Relaxed structures: MgSe0.25Te0.75/MgSe0.75Te0.25 on MgSe0.5Te0.5(001)

Each layer is strained to the substrate's lattice, and an alloy is one quasirandom cell.

Bulk MgSe0.25Te0.75, strained in its (001) plane (16 Mg, 4 Se and 12 Te atoms), relaxed in r2SCAN+rVV10:
32
Lattice="8.7582 0 0 0 8.7582 0 0 0 12.9632" pbc="T T T"
Mg 4.379 4.241 0.713
Mg 0.003 4.251 0.706
Mg 0.112 0.125 0.823
Mg 4.27 0.139 0.83
Se 2.18 0.065 2.391
Te 6.582 0.065 2.387
Te 2.182 4.316 2.397
Te 6.581 4.321 2.393
Mg 2.168 6.681 3.869
Mg 2.093 2.079 4.041
Mg 6.563 6.578 3.992
Mg 6.71 2.191 4.152
Se 0.049 2.164 5.647
Te 4.371 2.183 5.621
Te 0.024 6.578 5.642
Te 4.334 6.575 5.626
Mg 0.008 0.113 7.229
Mg 0.004 4.25 7.19
Mg 4.38 0.016 7.304
Mg 4.375 4.363 7.306
Te 6.595 0.073 8.948
Te 2.157 4.309 8.949
Te 2.172 0.07 8.955
Te 6.6 4.318 8.957
Mg 2.168 6.568 10.521
Mg 6.572 6.589 10.541
Mg 2.172 2.192 10.749
Mg 6.563 2.181 10.761
Se 0.006 2.155 12.18
Se 4.357 2.156 12.171
Te 0.007 6.598 12.212
Te 4.361 6.597 12.207

Bulk MgSe0.75Te0.25, strained in its (001) plane (16 Mg, 12 Se and 4 Te atoms), relaxed in r2SCAN+rVV10:
32
Lattice="8.7582 0 0 0 8.7582 0 0 0 11.7227" pbc="T T T"
Mg 0.132 4.375 0.636
Mg 4.243 4.379 0.638
Mg 0.024 0.006 0.745
Mg 4.351 0 0.757
Se 6.581 0.02 2.149
Te 6.575 4.352 2.144
Se 2.174 0.028 2.165
Se 2.176 4.365 2.17
Mg 2.085 6.586 3.501
Mg 2.165 2.19 3.591
Mg 6.687 6.674 3.648
Mg 6.565 2.079 3.74
Se 0.047 2.178 5.086
Se 4.31 2.17 5.073
Se 0.062 6.579 5.095
Te 4.331 6.565 5.1
Mg 0.133 0.003 6.5
Mg 0.127 4.375 6.502
Mg 4.243 0.109 6.614
Mg 4.268 4.245 6.62
Se 2.156 0.011 8.099
Te 6.595 0.027 8.078
Se 2.165 4.361 8.118
Te 6.604 4.369 8.101
Mg 2.18 2.165 9.527
Mg 2.186 6.591 9.518
Mg 6.567 6.59 9.742
Mg 6.595 2.191 9.783
Se 0.083 2.16 11.04
Se 4.313 2.158 11.024
Se 0.066 6.598 11.031
Se 4.308 6.6 11.026

A superlattice of the two layers (48 Mg, 24 Se and 24 Te atoms), relaxed in r2SCAN:
96
Lattice="8.7582 0 0 0 8.7582 0 0 0 37.0288" pbc="T T T"
Mg 0.005 4.373 0.586
Mg 4.372 4.236 0.735
Mg 0.133 0.007 0.751
Mg 4.242 0.145 0.904
Te 6.615 0.043 2.349
Te 6.617 4.335 2.334
Se 2.135 0.047 2.397
Te 2.137 4.338 2.351
Mg 2.176 6.672 3.866
Mg 2.046 2.093 3.989
Mg 6.573 6.566 3.962
Mg 6.711 2.19 4.081
Te 4.356 2.181 5.546
Se 0.024 2.177 5.612
Te 0.023 6.576 5.622
Te 4.348 6.576 5.598
Mg 0 0.123 7.181
Mg 0.012 4.25 7.168
Mg 4.38 0.026 7.265
Mg 4.372 4.351 7.257
Te 2.167 0.072 8.906
Te 6.592 0.069 8.908
Te 2.167 4.309 8.91
Te 6.594 4.304 8.912
Mg 2.18 6.571 10.472
Mg 6.578 6.575 10.489
Mg 2.189 2.189 10.7
Mg 6.567 2.172 10.721
Se 0.014 2.168 12.138
Se 4.363 2.168 12.139
Te 0.011 6.591 12.165
Te 4.368 6.593 12.163
Mg 0.008 4.256 13.65
Mg 0.098 0.126 13.732
Mg 4.277 0.137 13.749
Mg 4.372 4.249 13.663
Se 2.177 0.069 15.275
Te 6.577 0.065 15.312
Te 2.181 4.322 15.347
Te 6.577 4.319 15.334
Mg 2.189 6.717 16.777
Mg 2.095 2.046 16.947
Mg 6.565 6.578 16.922
Mg 6.675 2.182 17.09
Se 0.05 2.138 18.537
Te 0.045 6.621 18.535
Te 4.341 2.138 18.581
Te 4.332 6.622 18.551
Mg 0.133 4.256 20.005
Mg 8.753 0.126 20.162
Mg 4.253 4.384 20.171
Mg 4.391 8.755 20.326
Se 2.137 0.041 21.628
Se 2.134 4.337 21.627
Te 6.627 4.34 21.617
Se 6.626 0.048 21.676
Mg 2.047 6.572 22.953
Mg 2.173 2.184 23.088
Mg 6.718 6.668 23.122
Mg 6.587 2.1 23.258
Te 4.324 6.578 24.523
Se 0.066 2.176 24.598
Se 4.319 2.175 24.558
Se 0.069 6.582 24.599
Mg 0.136 0.004 26.018
Mg 0.123 4.374 25.997
Mg 4.249 0.101 26.087
Mg 4.257 4.273 26.068
Se 2.174 0.013 27.592
Te 6.587 0.011 27.572
Se 2.172 4.363 27.587
Te 6.585 4.367 27.566
Mg 2.178 2.178 29.014
Mg 2.193 6.577 28.99
Mg 6.566 6.564 29.23
Mg 6.571 2.193 29.251
Se 0.069 2.174 30.511
Se 4.305 2.172 30.519
Se 0.072 6.584 30.509
Se 4.307 6.583 30.515
Mg 0.036 0.011 31.927
Mg 0.126 4.37 31.861
Mg 4.247 4.379 31.884
Mg 4.341 8.755 31.954
Se 6.582 0.02 33.309
Se 2.174 0.016 33.372
Se 2.173 4.36 33.409
Te 6.578 4.36 33.389
Mg 2.098 6.582 34.743
Mg 2.181 2.17 34.818
Mg 6.669 6.715 34.847
Mg 6.571 2.041 34.925
Se 0.035 2.133 36.281
Se 4.339 2.13 36.282
Se 0.041 6.622 36.299
Te 4.345 6.624 36.351
